Relaxed structures: GaAs0.6875Sb0.3125/In0.0625Al0.9375As on AlAs(001)

Each layer is strained to the substrate's lattice, and an alloy is one quasirandom cell.

Bulk In0.0625Al0.9375As, strained in its (001) plane (In0.0625Al0.9375As), relaxed in r2SCAN+rVV10:
{"group": "P-4m2", "cell": {"a": 8.012, "c": 11.432}, "sites": [["Al", "1b", 0.5, 0.5, 0], ["Al", "1c", 0.5, 0.5, 0.5], ["Al", "1d", 0, 0, 0.5], ["Al", "2g", 0, 0.5, 0.4998], ["Al", "2g", 0, 0.5, 0.9999], ["Al", "8l", 0.2516, 0.2522, 0.2521], ["As", "4j", 0, 0.2501, 0.3751], ["As", "4j", 0, 0.2621, 0.8674], ["As", "4k", 0.2499, 0.5, 0.125], ["As", "4k", 0.2514, 0.5, 0.623], ["In", "1a", 0, 0, 0]]}

A superlattice of the two layers (22 Al, 42 As, 24 Ga, 2 In and 6 Sb atoms), relaxed in r2SCAN:
96
Lattice="8.0115 0 0 0 8.0115 0 0 0 34.8822" pbc="T T T"
Ga 0.072 8.007 0.72
Ga 3.923 8.009 0.723
Ga 0.002 4.01 0.84
Ga 4.004 4.007 0.873
As 2 8.007 2.209
As 1.998 4.011 2.279
As 6.014 4.009 2.292
Sb 6.003 8.005 2.253
Ga 2 1.979 3.658
Ga 2.01 6.034 3.678
Ga 6.01 2.077 3.774
Ga 6.003 5.93 3.794
As 0.035 1.997 5.128
As 3.97 1.999 5.131
As 0.036 6.017 5.138
As 3.972 6.013 5.178
Ga 0.096 4.004 6.513
Ga 0.007 0.004 6.575
Ga 4 0.027 6.61
Ga 3.906 3.981 6.552
As 1.984 0.021 8.031
As 6.032 0.036 8.029
As 1.981 3.979 8.026
Sb 6.026 3.989 8.051
Ga 1.998 5.994 9.394
Ga 1.933 2.011 9.496
Ga 6.011 6.125 9.507
Ga 6.116 1.908 9.61
As 0.055 2.004 11.085
Sb 3.985 1.986 11.081
Sb 0.038 6.016 11.074
Sb 3.966 6.019 11.068
Ga 0.119 0.093 12.596
Ga 0.002 3.926 12.634
Ga 4.014 4.003 12.69
Ga 3.874 8.007 12.697
Sb 6.026 0.012 14.118
As 2.007 3.987 14.084
As 6.012 3.98 14.096
As 1.971 0.019 14.183
Ga 1.997 5.971 15.541
Ga 2.021 2.04 15.577
Ga 5.987 2.098 15.641
Ga 6.014 5.902 15.602
As 0.015 2.123 16.98
As 0.016 5.885 16.974
As 3.99 5.985 17.018
As 3.987 2.025 17.065
Al 0.019 4.005 18.511
Al 3.985 4.017 18.493
Al 4.003 8 18.453
In 8.009 8.009 18.461
As 2.006 4.009 19.947
As 6.004 4.009 19.911
As 2.101 8.006 19.984
As 5.906 8.007 19.981
Al 2.019 2.007 21.373
Al 5.991 2.016 21.36
Al 2.016 6.001 21.38
Al 5.993 5.994 21.367
As 4.008 2.009 22.803
As 8.007 1.999 22.774
As 4.008 6 22.806
As 8.007 6.01 22.783
Al 4.007 0 24.218
Al 8.009 0.001 24.213
Al 4.005 4.004 24.213
Al 8.01 4.003 24.207
As 2.002 0 25.644
As 6.008 0 25.643
As 2.012 4.004 25.625
As 5.998 4.004 25.625
Al 2.018 2.013 27.057
Al 5.99 2.011 27.054
Al 2.018 5.997 27.056
Al 5.991 5.999 27.053
As 8.008 2.09 28.426
As 8.008 5.92 28.427
As 4.007 1.995 28.512
As 4.007 6.016 28.51
Al 4.013 4.006 29.929
Al 8 4.004 29.929
In 0 0 29.965
Al 4.005 -0.001 29.96
As 2.001 4.004 31.335
As 6.006 4.004 31.374
As 2.104 0 31.489
As 5.907 0 31.489
Al 5.99 2.031 32.849
Al 2.018 2.052 32.821
Al 2.017 5.957 32.818
Al 5.991 5.98 32.846
As 0.013 2.035 34.236
As 0.013 5.975 34.229
As 3.99 2.053 34.269
As 3.989 5.957 34.264
